Relaxed structures from a DFT study of a neutral Ga atom on Si's site in clean Si(001)-2×1, with its top layer of Ge

They can include metastable forms and reference structures, such as a clean host or a free molecule. Learned potentials proposed many of the starting structures, and made any amorphous part.

A slab (GaGe16H32Si207, net moment 1 μB), relaxed in r2SCAN+rVV10 with the first 64 atoms held:
256
Lattice="15.3748 0 0 0 15.3748 0 0 0 32.5" pbc="T T F"
H 1.133 1.922 6
H 2.711 1.922 6
H 4.977 1.922 6
H 6.554 1.922 6
H 8.82 1.922 6
H 10.398 1.922 6
H 12.664 1.922 6
H 14.242 1.922 6
H 1.133 5.766 6
H 2.711 5.766 6
H 4.977 5.766 6
H 6.554 5.766 6
H 8.82 5.766 6
H 10.398 5.766 6
H 12.664 5.766 6
H 14.242 5.766 6
H 1.133 9.609 6
H 2.711 9.609 6
H 4.977 9.609 6
H 6.554 9.609 6
H 8.82 9.609 6
H 10.398 9.609 6
H 12.664 9.609 6
H 14.242 9.609 6
H 1.133 13.453 6
H 2.711 13.453 6
H 4.977 13.453 6
H 6.554 13.453 6
H 8.82 13.453 6
H 10.398 13.453 6
H 12.664 13.453 6
H 14.242 13.453 6
Si 0 1.922 6.968
Si 3.844 1.922 6.968
Si 7.687 1.922 6.968
Si 11.531 1.922 6.968
Si 0 5.766 6.968
Si 3.844 5.766 6.968
Si 7.687 5.766 6.968
Si 11.531 5.766 6.968
Si 0 9.609 6.968
Si 3.844 9.609 6.968
Si 7.687 9.609 6.968
Si 11.531 9.609 6.968
Si 0 13.453 6.968
Si 3.844 13.453 6.968
Si 7.687 13.453 6.968
Si 11.531 13.453 6.968
Si 0 0 8.327
Si 3.844 0 8.327
Si 7.687 0 8.327
Si 11.531 0 8.327
Si 0 3.844 8.327
Si 3.844 3.844 8.327
Si 7.687 3.844 8.327
Si 11.531 3.844 8.327
Si 0 7.687 8.327
Si 3.844 7.687 8.327
Si 7.687 7.687 8.327
Si 11.531 7.687 8.327
Si 0 11.531 8.327
Si 3.844 11.531 8.327
Si 7.687 11.531 8.327
Si 11.531 11.531 8.327
Si 1.922 0 9.682
Si 5.765 0 9.687
Si 9.609 0 9.682
Si 13.453 0.001 9.687
Si 1.922 3.844 9.682
Si 5.766 3.844 9.687
Si 9.609 3.844 9.682
Si 13.453 3.844 9.687
Si 1.922 7.687 9.682
Si 5.765 7.687 9.687
Si 9.609 7.688 9.682
Si 13.453 7.688 9.687
Si 1.922 11.531 9.682
Si 5.766 11.531 9.687
Si 9.609 11.531 9.682
Si 13.453 11.531 9.687
Si 1.922 1.922 11.038
Si 5.766 1.922 11.047
Si 9.61 1.922 11.038
Si 13.454 1.923 11.048
Si 1.922 5.766 11.038
Si 5.766 5.766 11.047
Si 9.61 5.766 11.038
Si 13.453 5.766 11.048
Si 1.922 9.609 11.037
Si 5.766 9.609 11.047
Si 9.61 9.609 11.038
Si 13.453 9.609 11.048
Si 1.922 13.453 11.039
Si 5.766 13.453 11.047
Si 9.61 13.453 11.038
Si 13.453 13.453 11.045
Si 0.007 1.924 12.402
Si 3.838 1.923 12.401
Si 7.693 1.923 12.401
Si 11.525 1.924 12.402
Si 0.006 5.767 12.402
Si 3.839 5.767 12.401
Si 7.693 5.766 12.401
Si 11.526 5.767 12.401
Si 0.007 9.61 12.401
Si 3.838 9.609 12.401
Si 7.693 9.609 12.401
Si 11.525 9.61 12.402
Si 0.004 13.454 12.4
Si 3.839 13.454 12.402
Si 7.692 13.453 12.401
Si 11.527 13.454 12.4
Si 0.013 0 13.759
Si 3.84 0.001 13.76
Si 7.701 0 13.76
Si 11.529 0.001 13.759
Si 0.007 3.845 13.761
Si 3.833 3.845 13.761
Si 7.695 3.844 13.761
Si 11.52 3.846 13.76
Si 0.013 7.688 13.76
Si 3.839 7.688 13.761
Si 7.701 7.687 13.761
Si 11.526 7.688 13.761
Si 0.005 11.532 13.759
Si 3.833 11.531 13.761
Si 7.694 11.53 13.76
Si 11.52 11.532 13.759
Si 1.926 0.002 15.135
Si 5.77 0.003 15.101
Si 9.616 -0.001 15.134
Si 13.459 0.006 15.101
Si 1.919 3.848 15.139
Si 5.763 3.846 15.1
Si 9.606 3.846 15.138
Si 13.449 3.848 15.101
Si 1.927 7.69 15.138
Si 5.77 7.687 15.101
Si 9.613 7.688 15.139
Si 13.458 7.69 15.101
Si 1.918 11.537 15.135
Si 5.763 11.53 15.102
Si 9.606 11.534 15.137
Si 13.449 11.531 15.101
Si 13.455 13.456 16.446
Si 1.923 1.923 16.501
Si 5.769 1.925 16.454
Si 9.617 1.919 16.499
Si 13.457 1.929 16.455
Si 1.926 5.769 16.508
Si 5.768 5.766 16.455
Si 9.609 5.767 16.507
Si 13.455 5.768 16.453
Si 1.919 9.615 16.501
Si 5.768 9.606 16.456
Si 9.612 9.611 16.503
Si 13.451 9.61 16.455
Si 1.927 13.456 16.505
Si 5.768 13.453 16.452
Si 9.609 13.454 16.504
Si 3.869 1.932 17.833
Si 7.671 1.922 17.83
Si 11.561 1.929 17.839
Si 15.353 1.933 17.84
Si 3.874 5.771 17.842
Si 7.66 5.766 17.842
Si 11.56 5.768 17.837
Si 15.35 5.772 17.838
Si 3.865 9.618 17.832
Si 7.666 9.607 17.838
Si 11.556 9.608 17.842
Si 15.347 9.612 17.837
Si 3.877 13.459 17.841
Si 7.658 13.456 17.839
Si 11.561 13.453 17.829
Si 15.349 13.462 17.831
Si 3.878 0.01 19.196
Si 7.626 0.004 19.2
Si 11.561 -0.001 19.186
Si 15.316 0.007 19.191
Si 3.921 3.845 19.203
Si 7.665 3.835 19.195
Si 11.598 3.852 19.2
Si 15.365 3.855 19.203
Si 3.871 7.699 19.198
Si 7.619 7.687 19.206
Si 11.548 7.684 19.203
Si 15.313 7.691 19.199
Si 3.912 11.533 19.203
Si 7.66 11.529 19.198
Si 11.594 11.536 19.192
Si 15.35 11.541 19.186
Si 1.905 0.015 20.456
Si 1.961 3.873 20.478
Si 9.635 3.854 20.468
Si 1.9 7.692 20.468
Si 9.579 7.669 20.48
Si 1.941 11.543 20.457
Si 9.631 11.529 20.46
Si 9.594 15.371 20.456
Si 13.43 0.002 20.634
Si 5.802 3.856 20.631
Si 13.486 3.853 20.64
Si 5.735 7.706 20.631
Si 13.425 7.692 20.641
Si 13.479 11.543 20.633
Si 5.745 0.016 20.653
Si 5.794 11.536 20.654
Si 1.927 1.935 21.799
Si 9.619 1.92 21.788
Si 1.921 5.788 21.847
Si 1.918 9.621 21.795
Si 9.608 9.606 21.797
Si 1.924 13.467 21.795
Si 9.612 13.451 21.801
Si 9.626 5.753 21.851
Si 5.777 1.945 22.043
Si 13.459 1.924 22.019
Si 13.46 5.773 22.037
Si 13.451 9.623 22.018
Si 5.769 13.463 22.042
Si 13.456 13.461 22.03
Ga 5.778 5.765 22.113
Si 5.763 9.603 22.055
Si 0.078 1.812 23.286
Si 7.793 1.853 23.292
Si 11.466 2.043 23.287
Si 3.768 2.082 23.305
Si 11.489 5.622 23.32
Si 0.058 5.919 23.318
Si 0.066 9.5 23.29
Si 7.778 9.495 23.311
Si 3.746 9.725 23.303
Si 11.457 9.729 23.284
Si 3.765 13.334 23.298
Si 11.459 13.319 23.3
Si 0.08 13.597 23.298
Si 7.768 13.617 23.306
Si 3.748 5.662 23.371
Si 7.797 5.939 23.378
Ge 2.895 0.019 24.102
Ge 10.596 -0.001 24.11
Ge 0.909 3.862 24.133
Ge 10.631 7.68 24.139
Ge 0.939 11.545 24.109
Ge 8.644 11.559 24.109
Ge 8.708 3.892 24.151
Ge 2.832 7.689 24.167
Ge 0.521 0.022 24.907
Ge 8.222 0.043 24.916
Ge 11.086 3.82 24.93
Ge 0.449 7.726 24.93
Ge 3.313 11.535 24.917
Ge 11.018 11.522 24.908
Ge 3.262 3.842 24.952
Ge 8.287 7.732 24.972

A slab (GaGe16H32Si207, net moment 1 μB), relaxed in r2SCAN+rVV10 with the first 64 atoms held:
256
Lattice="15.3748 0 0 0 15.3748 0 0 0 32.5" pbc="T T F"
H 1.133 1.922 6
H 2.711 1.922 6
H 4.977 1.922 6
H 6.554 1.922 6
H 8.82 1.922 6
H 10.398 1.922 6
H 12.664 1.922 6
H 14.242 1.922 6
H 1.133 5.766 6
H 2.711 5.766 6
H 4.977 5.766 6
H 6.554 5.766 6
H 8.82 5.766 6
H 10.398 5.766 6
H 12.664 5.766 6
H 14.242 5.766 6
H 1.133 9.609 6
H 2.711 9.609 6
H 4.977 9.609 6
H 6.554 9.609 6
H 8.82 9.609 6
H 10.398 9.609 6
H 12.664 9.609 6
H 14.242 9.609 6
H 1.133 13.453 6
H 2.711 13.453 6
H 4.977 13.453 6
H 6.554 13.453 6
H 8.82 13.453 6
H 10.398 13.453 6
H 12.664 13.453 6
H 14.242 13.453 6
Si 0 1.922 6.968
Si 3.844 1.922 6.968
Si 7.687 1.922 6.968
Si 11.531 1.922 6.968
Si 0 5.766 6.968
Si 3.844 5.766 6.968
Si 7.687 5.766 6.968
Si 11.531 5.766 6.968
Si 0 9.609 6.968
Si 3.844 9.609 6.968
Si 7.687 9.609 6.968
Si 11.531 9.609 6.968
Si 0 13.453 6.968
Si 3.844 13.453 6.968
Si 7.687 13.453 6.968
Si 11.531 13.453 6.968
Si 0 0 8.327
Si 3.844 0 8.327
Si 7.687 0 8.327
Si 11.531 0 8.327
Si 0 3.844 8.327
Si 3.844 3.844 8.327
Si 7.687 3.844 8.327
Si 11.531 3.844 8.327
Si 0 7.687 8.327
Si 3.844 7.687 8.327
Si 7.687 7.687 8.327
Si 11.531 7.687 8.327
Si 0 11.531 8.327
Si 3.844 11.531 8.327
Si 7.687 11.531 8.327
Si 11.531 11.531 8.327
Si 1.922 0 9.682
Si 5.766 0 9.687
Si 9.609 0 9.682
Si 13.453 0 9.687
Si 1.922 3.845 9.681
Si 5.766 3.844 9.687
Si 9.609 3.844 9.682
Si 13.453 3.844 9.687
Si 1.922 7.686 9.681
Si 5.766 7.687 9.687
Si 9.609 7.687 9.681
Si 13.453 7.687 9.687
Si 1.922 11.53 9.681
Si 5.766 11.531 9.687
Si 9.609 11.531 9.681
Si 13.453 11.531 9.687
Si 1.922 1.923 11.037
Si 5.766 1.923 11.047
Si 9.609 1.922 11.038
Si 13.452 1.922 11.048
Si 1.922 5.766 11.039
Si 5.766 5.766 11.048
Si 9.609 5.766 11.038
Si 13.452 5.766 11.049
Si 1.922 9.608 11.036
Si 5.766 9.609 11.047
Si 9.609 9.609 11.037
Si 13.452 9.609 11.047
Si 1.922 13.451 11.038
Si 5.766 13.453 11.048
Si 9.609 13.453 11.037
Si 13.452 13.453 11.048
Si 0.006 1.924 12.4
Si 3.838 1.924 12.401
Si 7.693 1.922 12.401
Si 11.525 1.924 12.402
Si 0.006 5.766 12.402
Si 3.838 5.767 12.402
Si 7.694 5.766 12.402
Si 11.524 5.766 12.403
Si 0.006 9.607 12.399
Si 3.838 9.608 12.399
Si 7.694 9.607 12.401
Si 11.525 9.608 12.401
Si 0.006 13.453 12.401
Si 3.838 13.451 12.402
Si 7.694 13.452 12.402
Si 11.524 13.453 12.402
Si 0.007 0.002 13.758
Si 3.829 0.001 13.757
Si 7.694 0 13.76
Si 11.517 0.001 13.76
Si 0.011 3.844 13.761
Si 3.839 3.846 13.761
Si 7.701 3.844 13.761
Si 11.524 3.845 13.763
Si 0.005 7.688 13.762
Si 3.833 7.689 13.762
Si 7.695 7.687 13.763
Si 11.517 7.688 13.762
Si 0.013 11.528 13.757
Si 3.84 11.527 13.759
Si 7.702 11.528 13.76
Si 11.524 11.53 13.76
Si 1.917 0.005 15.138
Si 9.605 0.002 15.139
Si 13.45 0.005 15.095
Si 1.925 3.847 15.138
Si 5.771 3.844 15.101
Si 9.612 3.845 15.142
Si 13.456 3.847 15.102
Si 1.918 7.691 15.139
Si 5.763 7.687 15.103
Si 9.606 7.687 15.143
Si 13.447 7.688 15.102
Si 1.927 11.531 15.134
Si 5.772 11.521 15.1
Si 9.613 11.526 15.141
Si 13.457 11.528 15.097
Si 5.758 15.371 15.094
Si 5.762 1.917 16.444
Si 5.761 13.446 16.44
Si 13.459 13.455 16.439
Si 1.918 1.928 16.508
Si 9.607 1.923 16.509
Si 13.448 1.924 16.451
Si 1.921 5.769 16.505
Si 5.769 5.766 16.455
Si 9.61 5.766 16.513
Si 13.449 5.768 16.455
Si 1.924 9.613 16.505
Si 5.778 9.603 16.463
Si 9.611 9.606 16.514
Si 13.45 9.61 16.454
Si 1.923 13.453 16.499
Si 9.609 13.451 16.501
Si 3.872 1.921 17.834
Si 7.65 1.917 17.833
Si 11.557 1.93 17.843
Si 15.339 1.936 17.838
Si 3.872 5.766 17.835
Si 7.66 5.762 17.846
Si 11.558 5.768 17.847
Si 15.346 5.776 17.836
Si 3.877 9.609 17.836
Si 11.559 9.605 17.848
Si 15.347 9.622 17.835
Si 3.871 13.448 17.83
Si 7.652 13.438 17.823
Si 11.568 13.456 17.821
Si 15.349 13.459 17.829
Si 7.671 9.594 17.862
Si 15.349 0.007 19.185
Si 3.864 3.843 19.194
Si 7.619 3.835 19.195
Si 11.535 3.849 19.21
Si 15.296 3.861 19.201
Si 3.913 7.687 19.194
Si 7.691 7.666 19.233
Si 11.592 7.683 19.216
Si 15.353 7.701 19.192
Si 3.875 11.53 19.195
Si 7.632 11.53 19.202
Si 11.568 11.544 19.187
Si 15.313 11.543 19.196
Si 3.903 15.37 19.188
Si 7.65 15.357 19.175
Si 11.596 15.371 19.185
Si 9.619 15.33 20.433
Si 1.941 0.003 20.456
Si 1.891 3.846 20.456
Si 9.561 3.828 20.473
Si 1.949 7.697 20.457
Si 9.657 7.673 20.521
Si 1.903 11.534 20.46
Si 9.605 11.544 20.458
Si 13.48 0.01 20.63
Si 5.737 3.845 20.642
Si 5.792 7.691 20.644
Si 13.488 7.71 20.645
Si 5.745 11.527 20.646
Si 13.431 11.551 20.643
Si 5.785 15.36 20.63
Si 13.413 3.873 20.654
Si 9.619 1.877 21.725
Si 1.913 1.924 21.799
Si 1.914 5.771 21.787
Si 1.928 9.614 21.806
Si 9.621 9.63 21.775
Si 9.618 13.449 21.817
Si 1.923 13.458 21.796
Si 5.733 1.912 22.012
Si 13.458 1.935 22.013
Ga 9.625 5.697 21.952
Si 5.701 5.77 22.037
Si 5.772 9.606 22.038
Si 13.457 9.634 22.035
Si 5.765 13.449 22.039
Si 13.456 13.476 22.035
Si 13.484 5.804 22.055
Si 7.762 1.925 23.215
Si 11.432 1.856 23.217
Si 3.754 1.788 23.306
Si 0.068 2.062 23.302
Si 0.1 5.655 23.299
Si 3.725 5.902 23.302
Si 3.775 9.48 23.309
Si 11.447 9.564 23.287
Si 7.795 9.701 23.26
Si 0.079 9.755 23.306
Si 0.081 13.339 23.298
Si 7.76 13.28 23.316
Si 3.764 13.581 23.3
Si 11.469 13.66 23.32
Si 7.594 5.725 23.42
Si 11.597 6.062 23.448
Ge 0.935 0.014 24.113
Ge 2.89 3.841 24.111
Ge 10.82 3.985 24.092
Ge 0.945 7.708 24.12
Ge 2.907 11.53 24.115
Ge 10.592 11.611 24.11
Ge 8.663 15.308 24.128
Ge 8.613 7.668 24.174
Ge 8.39 3.816 24.547
Ge 11.041 0.105 24.915
Ge 0.515 3.855 24.911
Ge 3.32 7.693 24.924
Ge 0.529 11.547 24.915
Ge 8.214 11.482 24.91
Ge 3.314 15.372 24.917
Ge 11.01 7.839 24.99

A slab (GaGe16H32Si207, net moment 1 μB), relaxed in r2SCAN+rVV10 with the first 64 atoms held:
256
Lattice="15.3748 0 0 0 15.3748 0 0 0 32.5" pbc="T T F"
H 1.133 1.922 6
H 2.711 1.922 6
H 4.977 1.922 6
H 6.554 1.922 6
H 8.82 1.922 6
H 10.398 1.922 6
H 12.664 1.922 6
H 14.242 1.922 6
H 1.133 5.766 6
H 2.711 5.766 6
H 4.977 5.766 6
H 6.554 5.766 6
H 8.82 5.766 6
H 10.398 5.766 6
H 12.664 5.766 6
H 14.242 5.766 6
H 1.133 9.609 6
H 2.711 9.609 6
H 4.977 9.609 6
H 6.554 9.609 6
H 8.82 9.609 6
H 10.398 9.609 6
H 12.664 9.609 6
H 14.242 9.609 6
H 1.133 13.453 6
H 2.711 13.453 6
H 4.977 13.453 6
H 6.554 13.453 6
H 8.82 13.453 6
H 10.398 13.453 6
H 12.664 13.453 6
H 14.242 13.453 6
Si 0 1.922 6.968
Si 3.844 1.922 6.968
Si 7.687 1.922 6.968
Si 11.531 1.922 6.968
Si 0 5.766 6.968
Si 3.844 5.766 6.968
Si 7.687 5.766 6.968
Si 11.531 5.766 6.968
Si 0 9.609 6.968
Si 3.844 9.609 6.968
Si 7.687 9.609 6.968
Si 11.531 9.609 6.968
Si 0 13.453 6.968
Si 3.844 13.453 6.968
Si 7.687 13.453 6.968
Si 11.531 13.453 6.968
Si 0 0 8.327
Si 3.844 0 8.327
Si 7.687 0 8.327
Si 11.531 0 8.327
Si 0 3.844 8.327
Si 3.844 3.844 8.327
Si 7.687 3.844 8.327
Si 11.531 3.844 8.327
Si 0 7.687 8.327
Si 3.844 7.687 8.327
Si 7.687 7.687 8.327
Si 11.531 7.687 8.327
Si 0 11.531 8.327
Si 3.844 11.531 8.327
Si 7.687 11.531 8.327
Si 11.531 11.531 8.327
Si 1.922 0.001 9.681
Si 5.766 0 9.687
Si 9.609 0 9.681
Si 13.453 0 9.687
Si 1.922 3.845 9.681
Si 5.766 3.844 9.687
Si 9.609 3.844 9.681
Si 13.453 3.844 9.687
Si 1.922 7.687 9.681
Si 5.766 7.687 9.687
Si 9.609 7.687 9.682
Si 13.453 7.687 9.687
Si 1.922 11.531 9.682
Si 5.766 11.531 9.687
Si 9.609 11.531 9.682
Si 13.453 11.531 9.687
Si 1.922 1.923 11.036
Si 5.766 1.922 11.047
Si 9.609 1.923 11.037
Si 13.452 1.922 11.047
Si 1.922 5.765 11.039
Si 5.766 5.765 11.048
Si 9.609 5.765 11.038
Si 13.452 5.765 11.048
Si 1.922 9.608 11.037
Si 5.766 9.608 11.048
Si 9.609 9.609 11.038
Si 13.452 9.608 11.048
Si 1.922 13.455 11.038
Si 5.766 13.453 11.048
Si 9.609 13.453 11.037
Si 13.452 13.453 11.048
Si 0.006 1.923 12.399
Si 3.838 1.924 12.399
Si 7.694 1.923 12.401
Si 11.525 1.923 12.401
Si 0.006 5.764 12.402
Si 3.839 5.765 12.402
Si 7.694 5.764 12.402
Si 11.525 5.765 12.402
Si 0.006 9.607 12.4
Si 3.838 9.608 12.401
Si 7.694 9.608 12.402
Si 11.525 9.608 12.402
Si 0.006 13.452 12.401
Si 3.838 13.455 12.402
Si 7.694 13.453 12.402
Si 11.524 13.453 12.402
Si 0.013 0.002 13.757
Si 3.841 0.006 13.759
Si 7.702 0.002 13.76
Si 11.524 0.002 13.76
Si 0.005 3.843 13.762
Si 3.833 3.843 13.762
Si 7.695 3.843 13.763
Si 11.518 3.844 13.762
Si 0.011 7.685 13.761
Si 3.839 7.686 13.761
Si 7.701 7.686 13.761
Si 11.524 7.686 13.762
Si 0.006 11.528 13.757
Si 3.829 11.531 13.757
Si 7.694 11.53 13.76
Si 11.517 11.53 13.759
Si 1.927 -0.001 15.133
Si 5.773 0.011 15.1
Si 9.613 0.005 15.14
Si 13.458 0.003 15.096
Si 1.919 3.84 15.138
Si 5.763 3.845 15.103
Si 9.606 3.845 15.143
Si 13.447 3.843 15.102
Si 1.925 7.683 15.137
Si 5.771 7.687 15.101
Si 9.613 7.685 15.142
Si 13.456 7.684 15.102
Si 1.917 11.526 15.138
Si 5.759 11.535 15.094
Si 9.605 11.529 15.139
Si 13.45 11.527 15.095
Si 5.763 9.614 16.444
Si 5.761 13.461 16.44
Si 13.458 13.452 16.439
Si 1.925 1.917 16.504
Si 5.779 1.929 16.463
Si 9.611 1.925 16.515
Si 13.451 1.922 16.453
Si 1.921 5.761 16.504
Si 5.77 5.766 16.456
Si 9.61 5.765 16.513
Si 13.448 5.763 16.456
Si 1.917 9.602 16.507
Si 9.607 9.607 16.51
Si 13.447 9.607 16.45
Si 1.922 13.452 16.498
Si 9.609 13.454 16.501
Si 3.877 1.92 17.835
Si 11.56 1.926 17.848
Si 15.348 1.909 17.833
Si 3.872 5.763 17.835
Si 7.66 5.769 17.847
Si 11.557 5.763 17.849
Si 15.346 5.755 17.836
Si 3.872 9.608 17.833
Si 7.65 9.615 17.833
Si 11.557 9.601 17.843
Si 15.339 9.594 17.837
Si 15.349 13.447 17.828
Si 3.87 13.456 17.83
Si 7.652 13.468 17.823
Si 11.568 13.45 17.821
Si 7.672 1.939 17.863
Si 3.874 -0.001 19.194
Si 7.632 0.002 19.202
Si 3.913 3.841 19.192
Si 11.592 3.848 19.217
Si 15.354 3.828 19.19
Si 7.694 3.867 19.235
Si 3.864 7.686 19.193
Si 7.618 7.697 19.195
Si 11.533 7.683 19.212
Si 15.295 7.67 19.2
Si 3.902 11.534 19.186
Si 7.65 11.55 19.175
Si 11.596 11.535 19.184
Si 15.349 11.523 19.183
Si 11.568 15.364 19.186
Si 15.313 15.362 19.195
Si 9.621 11.584 20.431
Si 1.949 3.832 20.455
Si 9.659 3.874 20.527
Si 1.891 7.686 20.455
Si 9.559 7.716 20.475
Si 1.941 11.526 20.455
Si 1.903 15.371 20.46
Si 9.605 15.372 20.457
Si 5.745 0.001 20.645
Si 5.792 3.838 20.643
Si 13.489 3.819 20.642
Si 5.736 7.683 20.642
Si 5.785 11.543 20.629
Si 13.481 11.52 20.628
Si 13.431 15.353 20.642
Si 13.412 7.656 20.654
Si 9.617 9.667 21.728
Si 1.927 1.916 21.807
Si 9.619 1.912 21.776
Si 1.914 5.759 21.783
Si 1.913 9.606 21.8
Si 1.923 13.447 21.795
Si 9.618 13.466 21.814
Si 5.772 1.922 22.037
Si 13.456 1.895 22.034
Si 5.699 5.757 22.035
Ga 9.623 5.855 21.963
Si 5.733 9.617 22.012
Si 13.458 9.595 22.012
Si 13.456 13.428 22.034
Si 5.765 13.453 22.037
Si 13.485 5.724 22.053
Si 7.76 9.59 23.218
Si 11.431 9.673 23.215
Si 0.078 1.771 23.307
Si 7.793 1.816 23.263
Si 11.447 1.964 23.285
Si 3.775 2.051 23.309
Si 3.723 5.63 23.3
Si 0.102 5.871 23.295
Si 0.066 9.465 23.301
Si 3.754 9.742 23.306
Si 11.469 13.241 23.319
Si 3.763 13.324 23.299
Si 0.081 13.562 23.296
Si 7.762 13.61 23.31
Si 11.601 5.463 23.448
Si 7.59 5.79 23.422
Ge 2.908 0.001 24.114
Ge 0.947 3.817 24.117
Ge 10.818 7.54 24.082
Ge 2.89 7.69 24.111
Ge 0.935 11.512 24.113
Ge 8.662 11.579 24.127
Ge 10.59 15.289 24.106
Ge 8.601 3.848 24.186
Ge 8.392 7.698 24.547
Ge 8.213 0.032 24.906
Ge 3.321 3.839 24.922
Ge 0.514 7.671 24.91
Ge 11.041 11.422 24.915
Ge 3.313 11.534 24.917
Ge 0.53 15.353 24.913
Ge 11.008 3.687 24.989
